Relaxed surfaces of Al4ZrO8 (C2/m)

Miller indices refer to the conventional cell with roughly a = 11.6 Å, b = 3.0 Å, c = 9.4 Å, beta = 122.3°. A slab's termination, or an adsorbate's site, needn't be the most stable one. Unless it was free, the lattice is the bulk crystal's, which may come from another functional.

A (20-1) slab (8 Al, 16 O and 2 Zr atoms), relaxed in r2SCAN:
26
Lattice="3.0239 0 0 1.512 7.9971 0 0 0 26.8671" pbc="T T F"
O 3.024 3.599 7.522
Al 1.512 3.354 8.236
O 1.512 1.735 9.131
O 1.512 4.585 9.636
O 1.512 6.999 9.584
Al 3.024 5.871 9.77
Zr 3.024 1.029 10.311
O 3.024 2.916 11.246
Al 1.512 3.983 11.453
O 1.512 0.323 11.592
O 3.024 5.474 11.574
Al 3.024 6.913 12.651
O 1.512 3.855 13.31
O 1.512 6.851 13.557
Al 3.024 3.793 14.216
O 3.024 2.386 15.275
O 3.024 5.232 15.293
Al 1.512 6.723 15.415
O 3.024 7.79 15.622
Zr 1.512 1.68 16.556
Al 3.024 4.836 17.097
O 1.512 6.121 17.231
O 1.512 3.707 17.283
O 3.024 0.974 17.736
Al 1.512 7.352 18.631
O 3.024 7.107 19.345

A (001) slab (8 Al, 16 O and 2 Zr atoms), relaxed in r2SCAN:
26
Lattice="3.0239 0 0 -1.512 5.8185 0 0 0 30.2074" pbc="T T F"
O 1.512 0.165 7.631
O 1.512 3.403 8.106
Al 0 4.421 8.312
Al 1.512 1.607 8.571
O 0 1.521 9.534
O 0 4.855 10.124
Zr 0 0.041 11.115
O 1.512 1.197 11.942
O 1.512 4.92 12.961
Al 1.512 1.936 13.524
O 0 2.819 13.732
Al 0 4.65 14.068
O 1.512 0.63 14.76
O 1.512 4.444 15.447
Al 0 0.424 16.139
O 0 2.255 16.476
Al 1.512 3.138 16.684
O 1.512 0.154 17.246
O 1.512 3.877 18.265
Zr 0 5.033 19.092
O 0 0.219 20.084
O 0 3.553 20.673
Al 1.512 3.467 21.636
Al 0 0.653 21.895
O 1.512 1.671 22.101
O 1.512 4.909 22.577
